Relaxed structures: Pm-3m CsCl(110) on F-43m GaAs(110)

1 cell of CsCl(110) on 1 of GaAs(110), with [001] along [1-10]; the film is strained by −2.4% and −2.4% in the plane and +1.7% along its normal. The learned potential PET-MAD placed the film on the substrate, for up to three pairs of terminations. DFT then relaxed up to 6 Å on each side of the interface, with the rest of the substrate held and the rest of the film rigid, and the same atoms of each slab alone.

The interface (12 As, 7 Cl, 7 Cs and 12 Ga atoms), relaxed in r2SCAN+rVV10:
38
Lattice="3.9949 0 0 0 5.6497 0 0 0 57.6" pbc="T T F"
As 3.987 1.229 7.095
Ga 1.99 2.421 7.764
Ga 3.994 0.015 9.249
As 1.995 4.246 9.348
As 3.994 1.387 11.314
Ga 1.997 2.811 11.346
Ga 0 0 13.328
As 1.998 4.237 13.328
As 0 1.412 15.325
Ga 1.998 2.825 15.325
Ga 0 0 17.323
As 1.998 4.237 17.323
As 0 1.412 19.32
Ga 1.998 2.825 19.32
Ga 0 0 21.318
As 1.998 4.237 21.318
As 0 1.412 23.315
Ga 1.998 2.825 23.315
As 1.999 4.223 25.334
Ga 0.001 5.644 25.304
As 0.002 1.441 27.305
Ga 1.999 2.864 27.401
Ga 0.003 5.304 28.927
As 2 4.089 29.541
Cl 2.012 0.512 32.701
Cs 0.014 3.319 32.777
Cs 0.016 0.51 35.662
Cl 2.014 3.337 35.681
Cl 2.018 0.515 38.615
Cs 0.021 3.34 38.615
Cs 0.021 0.515 41.557
Cl 2.018 3.34 41.557
Cl 2.018 0.515 44.499
Cs 0.021 3.34 44.499
Cs 0.028 0.521 47.455
Cl 2.017 3.343 47.477
Cl 2.018 0.513 50.369
Cs 0.024 3.34 50.391

The strained slab of Pm-3m CsCl(110) alone (7 Cl and 7 Cs atoms), relaxed in r2SCAN+rVV10:
14
Lattice="3.9949 0 0 0 5.6497 0 0 0 30.72" pbc="T T F"
Cs 0.043 3.37 6.524
Cl 2.037 0.543 6.551
Cl 2.03 3.367 9.441
Cs 0.04 0.543 9.462
Cl 2.034 0.531 12.42
Cs 0.037 3.356 12.42
Cs 0.037 0.531 15.362
Cl 2.034 3.356 15.362
Cl 2.034 0.531 18.304
Cs 0.037 3.356 18.304
Cs 0.043 0.537 21.261
Cl 2.033 3.359 21.282
Cl 2.034 0.529 24.174
Cs 0.04 3.355 24.197
